Relaxed crystal structures

Na2TlLuO4 (P2/m), relaxed in r2SCAN:
{"group": "P2/m", "cell": {"a": 5.761, "b": 3.338, "c": 5.857, "beta": 109.59}, "sites": [["Tl", "1a", 0, 0, 0], ["Lu", "1e", 0.5, 0.5, 0], ["Na", "1f", 0, 0.5, 0.5], ["Na", "1g", 0.5, 0, 0.5], ["O", "2m", 0.2727, 0, 0.7813], ["O", "2n", 0.7532, 0.5, 0.7776]]}

NaTlO2 (R-3m), relaxed in PBE:
{"group": "R-3m", "cell": {"a": 3.414, "c": 16.737}, "sites": [["Na", "3a", 0, 0, 0], ["Tl", "3b", 0, 0, 0.5], ["O", "6c", 0, 0, 0.2417]]}
